Relaxed structures: amorphous B38Si32Al30 oxynitride with 25% N

A learned potential made each cell by melting and quenching, and DFT then relaxed it at 0 K.

A cell of the glass, with its volume free (Al12B15N15O44Si13), relaxed in r2SCAN+rVV10:
99
Lattice="10.4164 0 0 0 10.4164 0 0 0 10.4164" pbc="T T T"
O 2.821 9.17 0.014
B 6.075 8.823 0.113
N 10.095 4.836 0.201
Si 4.438 2.892 0.263
N 0.121 8.01 0.373
O 2.113 4.896 0.567
Si 9.726 6.492 0.642
O 5.882 3.062 0.962
Al 1.171 9.507 0.991
O 4.194 6.269 1.245
B 9.783 3.866 1.296
O 3.322 2.699 1.379
O 6.493 9.02 1.374
O 8.387 3.683 1.468
N 7.554 1.06 1.681
O 0.435 0.453 1.943
Si 7.11 2.653 1.955
N 0.371 3.255 2.12
Al 2.223 3.783 2.135
N 8.953 6.253 2.1
O 1.938 8.847 2.468
Si 6.971 10.113 2.486
Al 7.694 5 2.801
Si 0.349 1.703 2.928
O 6.201 5.984 2.939
Al 4.444 6.098 2.929
B 2.968 8.341 2.96
O 3.284 4.693 3.316
O 8.196 9.391 3.345
O 6.949 3.426 3.354
B 9.318 6.544 3.419
O 5.764 10.271 3.541
N 4.022 7.811 3.552
O 1.778 1.941 3.782
O 0.126 7.157 3.803
O 9.735 1.515 4.205
N 8.371 5.956 4.397
Al 5.018 9.019 4.527
Al 6.563 6.343 4.65
B 0.275 7.971 4.877
Si 7.937 9.119 4.911
B 1.981 2.452 5.039
Al 3.789 4.335 5.033
O 6.585 8.137 5.016
O 3.368 2.563 5.297
N 5.142 5.501 5.368
N 9.327 8.333 5.606
O 3.954 9.968 5.583
N 1.293 8.51 5.721
O 7.635 0.008 5.789
Si 9.986 1.796 5.807
N 0.913 2.908 5.948
O 2.549 5.01 6.014
Al 9.054 6.411 5.999
B 7.298 1.284 6.198
Al 4.137 1.192 6.293
O 4.277 7.562 6.342
N 5.946 1.695 6.415
O 0.044 5.574 6.351
Al 2.989 8.696 6.441
N 8.464 2.182 6.513
B 4.639 6.262 6.506
O 0.016 0.399 6.552
Si 0.026 9.219 6.65
Si 1.194 4.529 6.685
B 5.835 2.924 7.102
O 7.83 6.259 7.197
B 8.185 3.261 7.384
O 4.599 3.402 7.438
O 6.89 3.672 7.543
O 3.086 0.981 7.626
O 4.629 5.762 7.805
O 9.028 4.077 8.135
O 10.2 8.651 8.126
O 2.726 8.908 8.2
B 4.505 4.501 8.283
O 1.392 4.704 8.317
Si 8.155 5.424 8.533
Al 2.803 0.19 9.11
O 6.747 1.329 9.393
B 2.829 8.227 9.409
O 2.906 6.884 9.481
Si 9.454 8.441 9.544
B 5.605 0.702 9.645
O 6.904 5.333 9.606
N 8.591 6.87 9.643
N 4.187 4.295 9.659
O 5.466 9.749 9.72
O 1.293 2.66 9.793
Si 1.048 4.253 9.807
O 8.416 9.595 9.849
O 1.138 0.351 9.853
O 4.386 1.389 9.874
B 0.461 1.571 9.89
B 7.104 6.661 9.913
O 9.558 1.74 9.972
O 6.132 7.544 10.037
Al 8.152 0.819 10.328
Si 3.486 5.685 10.406

A cell of the glass, with its volume free (Al12B15N15O44Si13), relaxed in r2SCAN+rVV10:
99
Lattice="10.7162 0 0 0 10.7162 0 0 0 10.7162" pbc="T T T"
N 7.816 5.615 0.348
B 7.604 10.375 0.31
O 5.774 1.825 0.434
O 2.969 10.632 0.409
O 2.064 4.934 0.579
O 8.928 10.558 0.625
O 0.122 1.585 0.708
N 3.564 8.075 0.678
B 10.584 2.884 0.9
B 4.152 6.935 1.104
O 9.362 7.479 1.124
O 6.692 9.877 1.185
B 8.163 6.63 1.289
N 4.629 5.761 1.419
Al 6.413 5.341 1.561
Si 3.261 9.533 1.579
Al 3.278 4.521 1.744
Si 5.516 2.319 1.975
O 4.045 2.992 1.951
O 10.21 3.43 2.068
N 6.638 3.649 2.275
O 1.842 9.399 2.328
N 7.315 6.699 2.424
O 4.507 9.695 2.568
Al 10.196 7.762 2.733
Si 6.093 10.176 2.678
O 0.828 6.704 2.908
N 6.013 1.122 3.108
O 10.391 9.522 3.108
B 7.569 3.539 3.201
O 2.282 4.789 3.247
B 1.035 9.819 3.329
B 1.055 5.472 3.404
Si 10.189 3.331 3.697
N 7.077 9.289 3.745
Si 7.405 7.634 3.803
N 8.523 3.435 4.14
O 0.089 4.785 4.097
O 9.054 7.803 4.112
Al 8.861 9.717 4.334
N 0.063 1.94 4.364
O 2.814 2.07 4.382
Al 2.984 3.787 4.64
O 4.593 4.305 4.649
N 1.5 10.303 4.584
O 8.27 0.627 4.85
Al 6.585 1.214 4.89
Si 1.544 1.285 4.864
O 6.784 6.896 5.088
O 6.717 2.928 5.628
B 8.05 3.435 5.624
Al 9.737 1.173 5.687
B 0.752 9.698 5.723
O 10.08 10.036 5.767
O 2.099 4.096 6.091
O 5.699 0.491 6.18
Al 5.26 3.918 6.173
O 8.126 4.812 6.154
O 1.076 1.266 6.545
O 8.939 2.541 6.532
Si 7.063 6.138 6.48
O 1.359 8.948 6.633
O 0.321 5.855 6.847
O 3.21 0.388 6.891
N 5.536 5.596 7.002
O 4.428 2.716 7.075
Si 1.79 5.244 7.148
N 3.007 6.458 7.114
B 4.424 6.499 7.06
Si 4.647 1.137 7.197
O 4.746 8.01 7.193
Al 9.458 5.466 7.3
B 2.051 0.854 7.447
Al 2.77 8.266 7.388
N 8.234 6.787 7.55
Al 8.662 2.518 8.316
B 5.58 8.202 8.323
O 6.868 8.568 8.287
O 9.112 4.219 8.53
B 8.027 7.818 8.476
O 1.684 4.671 8.707
O 1.875 0.843 8.791
O 4.947 0.811 8.773
O 7.031 2.487 8.876
O 9.626 1.292 9.092
N 2.811 8.925 9.105
O 5.014 7.875 9.533
O 8.854 8.093 9.58
Si 6.191 1.353 9.657
O 7.174 0.071 9.809
Si 2.055 10.283 9.797
B 3.772 8.3 9.936
N 10.516 6.249 9.987
Al 9.141 4.931 10.114
Si 1.015 5.044 10.118
O 0.489 10.03 10.22
B 9.7 7.334 10.348
Si 10.105 0.503 10.413
O 10.57 3.798 10.542

A cell of the glass, with its volume free (Al13B16N15O47Si13), relaxed in r2SCAN+rVV10:
104
Lattice="10.629 0 0 0 10.629 0 0 0 10.629" pbc="T T T"
N 2.623 3.002 0.111
O 8.035 4.563 0.334
Si 10.185 10.504 0.381
O 8.613 0.25 0.533
O 10.36 8.927 0.529
Si 5.412 2.018 0.725
N 5.51 9.299 0.95
O 2.446 0.156 1.008
Si 5.658 7.6 0.961
Si 0.29 4.926 1.071
O 1.768 5.541 1.101
O 9.864 6.187 1.374
Al 2.586 7.101 1.396
O 7.033 7.017 1.544
O 6.355 1.076 1.638
Si 3.249 3.668 1.56
Al 8.103 5.686 1.619
O 0.25 0.621 1.704
O 4.297 4.938 1.679
O 4.38 2.488 1.833
B 1.592 0.58 1.924
Si 7.964 0.851 1.851
Al 10.306 7.906 1.935
O 10.595 3.815 2.295
N 4.388 7.201 2.276
O 8.473 2.223 2.357
O 1.378 7.814 2.501
B 4.722 5.786 2.632
Al 5.655 10.205 2.554
O 2.419 3.747 2.947
O 7.627 10.266 2.885
O 4.126 0.198 3.128
O 1.982 1.216 3.169
Al 9.094 3.463 3.31
N 8.073 4.897 3.296
N 9.251 8.415 3.319
Al 1.067 2.816 3.503
B 4.375 8.044 3.544
B 3.41 1.161 3.649
O 5.433 5.479 3.782
O 5.492 8.865 3.798
B 8.777 9.795 3.763
O 9.609 0.284 4.009
Si 6.987 5.596 4.301
Al 1.577 7.737 4.318
O 3.328 7.945 4.326
B 8.301 8.036 4.28
O 7.335 7.136 4.531
N 3.838 2.092 4.681
O 0.583 6.337 4.674
O 6.21 0.79 4.846
N 10.013 2.601 4.752
B 9.515 1.207 4.99
O 8.027 9.268 4.979
B 3.04 3.139 5.235
Al 6.294 9.702 5.208
O 1.662 2.85 5.317
O 0.87 8.955 5.31
Si 5.237 1.782 5.665
B 10.461 5.974 5.71
O 3.439 4.296 5.77
O 5.903 3.241 6.048
O 7.105 5.197 6
O 9.017 0.915 6.229
Si 0.282 3.194 6.214
O 9.362 6.674 6.233
O 0.094 4.766 6.335
B 1.28 9.504 6.465
B 5.96 4.468 6.588
O 2.799 6.71 6.573
O 5.774 9.307 6.747
O 4.726 1.157 7.036
N 2.626 9.205 7.011
B 9.484 10.469 7.012
Si 3.414 5.263 7.083
N 0.35 10.437 7.142
Si 8.169 6.096 7.203
B 3.162 7.903 7.224
N 5.129 5.236 7.485
Al 3.663 10.581 7.611
O 8.637 9.723 7.718
N 0.324 2.658 7.899
Al 7.029 9.083 7.94
N 7.137 7.179 7.978
O 8.687 4.87 8.071
Si 0.854 0.929 8.316
O 2.492 4.705 8.251
N 4.141 7.672 8.278
Si 5.569 6.667 8.445
N 2.499 0.953 8.634
Al 9.548 3.627 8.912
Al 1.705 3.64 9.308
O 6.135 9.834 9.252
O 8.301 2.661 9.604
O 0.055 0.675 9.715
B 3.912 7.49 9.687
O 0.143 4.261 10.155
N 5.174 6.831 10.154
O 4.776 0.807 10.403
Al 2.958 1.21 10.352
B 7.532 3.453 10.381
B 5.545 10.068 10.397
O 2.86 7.797 10.465
O 6.184 3.142 10.572

A cell of the glass, with its volume free (Al12B15N15O44Si13), relaxed in r2SCAN+rVV10:
99
Lattice="10.7724 0 0 0 10.7724 0 0 0 10.7724" pbc="T T T"
O 10.261 7.964 0.239
Si 4.431 0.847 0.286
O 9.349 3.6 0.281
O 1.841 6.691 0.305
O 3.994 5.26 0.49
O 2.673 1.229 0.666
Si 4.631 6.771 0.848
O 1.66 3.806 0.936
Si 0.915 7.804 0.935
Al 5.549 4.269 1.133
O 1.724 9.215 1.154
Al 7.926 8.914 1.504
Si 1.875 2.379 1.618
N 5.987 6.041 1.632
N 5.227 0.35 1.681
Al 10.167 3.851 1.753
O 3.97 7.868 1.823
O 0.227 2.194 1.912
O 10.499 5.551 1.884
Al 4.681 9.389 2.318
N 5.382 2.921 2.434
O 6.376 8.579 2.401
O 8.754 10.085 2.354
O 8.455 7.295 2.464
B 5.337 1.467 2.584
O 0.422 7.833 2.565
Si 6.774 6.97 2.745
O 0.597 0.138 2.804
B 10.511 1.13 2.755
Si 10.009 6.699 2.841
O 2.595 2.312 3.037
O 9.06 3.743 3.098
Al 1.493 9.475 3.132
O 3.288 10.005 3.24
B 8.438 0.117 3.399
N 9.259 1.315 3.44
B 8.67 2.622 3.7
B 5.197 2.876 3.875
N 5.175 1.363 4.098
O 7.383 10.562 4.232
B 1.974 2.33 4.33
O 6.591 6.599 4.278
O 10.03 6.296 4.379
O 1 3.258 4.52
O 7.604 2.632 4.587
Al 3.624 0.266 4.656
O 4.908 3.833 4.777
N 1.31 9.104 4.892
Si 6.195 0.386 5.191
O 2.436 1.408 5.187
O 2.046 5.788 5.27
B 2.287 8.419 5.343
B 9.595 6.21 5.645
N 4.92 10.077 5.647
Al 1.022 4.476 5.735
B 3.142 6.297 5.843
N 3.409 7.726 5.783
B 7.855 2.262 5.899
Si 6.897 6.554 5.873
O 8.472 6.793 6.106
Si 5.081 4.352 6.315
O 6.544 5.077 6.414
N 6.94 1.273 6.457
O 10.383 5.445 6.5
Si 4.704 8.612 6.523
O 8.888 2.797 6.554
O 4.024 5.542 6.568
O 6.066 7.726 6.587
O 1.561 3.723 7.2
O 4.902 3.253 7.43
B 6.653 1.189 7.879
O 3.236 1.116 8.124
N 4.166 8.982 8.13
O 5.758 0.232 8.279
Al 8.852 2.696 8.276
Al 10.088 5.637 8.272
B 1.678 4.227 8.407
Si 4.201 10.669 8.45
O 9.49 7.206 8.646
Al 3.896 2.652 8.674
O 8.857 4.437 8.75
O 10.305 1.893 8.754
N 7.239 2.052 8.862
O 0.857 5.147 9.049
B 0.132 0.824 9.13
O 2.756 3.916 9.244
B 4.315 8.73 9.542
N 0.73 10.532 9.546
B 6.374 2.638 9.861
Si 8.968 7.506 10.127
N 4.953 2.156 10.156
O 4.72 7.604 10.17
N 3.901 10.15 10.17
Si 8.254 4.515 10.341
N 6.705 3.865 10.534
O 7.877 8.615 10.585
Al 2.278 5.052 10.653
O 8.384 6.085 10.691
Al 2.03 10.409 10.672

A cell of the glass, with its volume free (Al12B15N15O44Si13), relaxed in r2SCAN+rVV10:
99
Lattice="10.5934 0 0 0 10.5934 0 0 0 10.5934" pbc="T T T"
O 2.724 3.428 0.293
N 0.369 4.053 0.364
O 5.242 9.169 0.547
B 4.283 6.331 0.566
N 3.171 7.266 0.774
N 9.97 10.276 0.782
O 8.387 4.671 0.939
O 7.29 0.052 0.989
Si 8.726 0.808 1.033
O 1.244 8.731 1.114
O 4.836 5.287 1.286
Si 8.936 6.253 1.308
B 2.144 7.839 1.624
Al 3.584 3.908 1.688
B 0.133 9.41 1.681
Al 6.634 4.941 1.893
O 7.421 6.667 1.886
B 4.979 8.928 1.851
O 6.528 3.231 1.988
Al 0.568 4.559 2.112
O 2.308 4.994 2.439
O 3.878 9.508 2.471
O 8.622 1.451 2.609
N 10.062 6.026 2.569
B 5.686 2.451 2.733
O 4.351 2.772 2.721
O 2.112 7.353 2.916
O 0.133 3.149 2.989
N 5.591 8.217 2.99
O 10.406 9.218 2.968
B 2.397 6.099 3.319
B 7.433 0.69 3.401
N 6.241 1.39 3.594
Si 9.484 2.5 3.704
O 6.526 5.464 3.715
Si 6.835 7.186 3.653
B 4.495 9.043 3.655
B 9.82 6.595 3.856
O 7.854 10.121 3.87
O 8.438 3.55 4.271
N 8.595 7.368 4.253
Al 9.292 9.219 4.269
O 2.602 5.831 4.618
O 1.701 0.376 4.812
O 9.887 1.465 4.837
N 4.217 9.431 4.948
Al 7.103 4.305 4.975
O 0.089 6.473 4.956
Al 5.673 1.415 5.353
N 6.389 7.515 5.412
Si 3.124 0.039 5.553
O 3.996 1.362 5.641
O 5.797 3.277 5.602
Si 0.372 0.639 5.712
Si 1.468 6.129 5.746
N 10.128 9.711 5.882
Al 8.07 6.942 6.061
Al 5.645 9.174 6.079
B 5.382 6.932 6.282
N 6.547 0.129 6.456
O 7.602 5.214 6.473
N 4.709 5.737 6.512
O 1.268 4.772 6.581
O 2.064 7.303 6.735
Si 4.938 4.097 6.805
O 0.664 1.555 7.023
O 2.664 10.111 7.019
O 3.531 3.44 7.159
O 4.963 7.939 7.23
Si 9.62 9.117 7.352
N 8.816 7.695 7.472
Al 1.924 8.782 7.726
Si 2.224 4.208 7.797
Al 3.713 6.705 7.834
Si 7.284 0.409 7.92
B 7.031 5.015 7.851
O 6.07 4.042 7.992
O 7.769 1.947 8.077
B 1.007 1.85 8.347
O 8.852 10.299 8.316
O 0.325 9.025 8.445
O 2.757 5.476 8.623
N 1.398 3.152 8.8
O 7.263 5.887 8.806
O 8.899 3.809 8.974
O 2.997 8.155 8.956
B 8.405 2.513 9.109
O 6.314 0.019 9.16
Al 8.304 7.206 9.178
O 0.895 0.915 9.307
Al 10.374 10.296 9.612
O 4.679 6.758 9.869
B 3.536 7.625 10.043
O 7.499 8.475 9.995
B 1.525 3.51 10.244
N 8.775 2.079 10.477
O 9.422 6.829 10.506
Si 6.612 9.681 10.451
Si 9.383 3.718 10.553

A cell of the glass, with its volume free (Al12B16N14O45Si12), relaxed in r2SCAN+rVV10:
99
Lattice="10.5672 0 0 0 10.5672 0 0 0 10.5672" pbc="T T T"
Al 3.745 6.755 0.027
N 8.485 8.975 0.021
O 6.33 1.273 0.107
B 5.176 0.596 0.442
B 9.304 10.12 0.383
B 2.334 4.313 0.454
O 8.134 3.053 0.681
N 2.5 5.659 0.76
O 8.165 6.502 0.929
O 3.808 8.229 0.883
O 1.096 3.708 1.077
O 1.998 1.523 1.155
Si 7.511 1.617 1.158
B 0.008 4.793 1.169
O 6.088 7.97 1.199
Si 7.695 8.038 1.246
B 4.989 8.83 1.188
N 8.775 0.479 1.381
N 5.153 10.225 1.52
B 1.061 2.355 1.633
N 0.125 5.589 2.298
O 0.03 2.07 2.41
Al 1.957 6.124 2.517
O 6.843 1.979 2.598
O 8.186 8.575 2.691
Si 9.778 0.683 2.767
O 0.105 9.976 3.151
Al 4.861 0.011 3.287
O 3.841 1.353 3.58
O 3.035 5.053 3.591
N 2.036 7.607 3.615
Si 9.884 5.587 3.817
O 5.428 4.656 3.873
O 8.419 4.992 3.922
O 8.859 1.113 4.03
Al 0.578 8.564 4.018
Si 7.299 1.579 4.105
B 4.354 5.399 4.112
O 4.315 9.141 4.064
O 1.925 2.588 4.195
O 9.763 7.299 4.209
Si 8.284 8.148 4.262
O 6.323 0.231 4.402
B 2.91 1.697 4.483
O 6.95 7.278 4.478
Si 3.415 7.925 4.532
Al 1.933 4.192 4.759
Al 6.952 4.497 4.763
O 0.409 5.011 4.839
N 4.417 6.598 4.924
N 7.075 2.741 5.264
N 8.42 9.267 5.493
Si 5.937 6.906 5.723
O 2.896 1.127 5.772
O 0.692 9.175 5.788
Al 6.736 9.892 5.933
O 2.943 8.405 6.158
O 2.54 4.365 6.391
N 6.615 5.513 6.416
Al 9.716 9.895 6.549
B 3.974 1.126 6.628
B 1.785 9.005 6.606
O 4.835 2.2 6.671
N 5.733 8.383 6.659
Si 6.473 2.182 6.761
O 7.021 0.662 7.022
B 1.649 4.646 7.306
O 4.21 0.068 7.409
O 10.438 0.717 7.433
O 9.068 4.861 7.474
Si 7.479 4.793 7.696
Al 4.09 8.963 7.652
N 1.266 5.997 7.841
O 6.952 3.254 7.891
O 1.897 9.307 7.935
O 0.811 3.777 7.998
B 6.237 8.331 8.064
O 9.867 9.036 8.153
Al 0.273 2.168 8.317
B 2.264 6.671 8.335
O 7.524 7.949 8.257
Al 10.281 5.265 8.621
O 3.292 7.22 8.841
Al 0.65 10.244 8.811
O 5.315 8.668 8.975
O 1.671 1.298 9.103
Si 8.843 8.229 9.113
N 7.432 5.363 9.414
O 9.508 6.756 9.426
O 9.64 2.437 9.52
B 6.234 5.482 9.964
O 4.071 0.915 10.217
O 2.969 3.401 10.219
Si 2.734 1.757 10.281
O 5.06 5.624 10.347
B 8.629 5.85 10.349
B 9.137 3.309 10.39
O 10.544 10.262 10.404
N 9.723 4.716 10.522
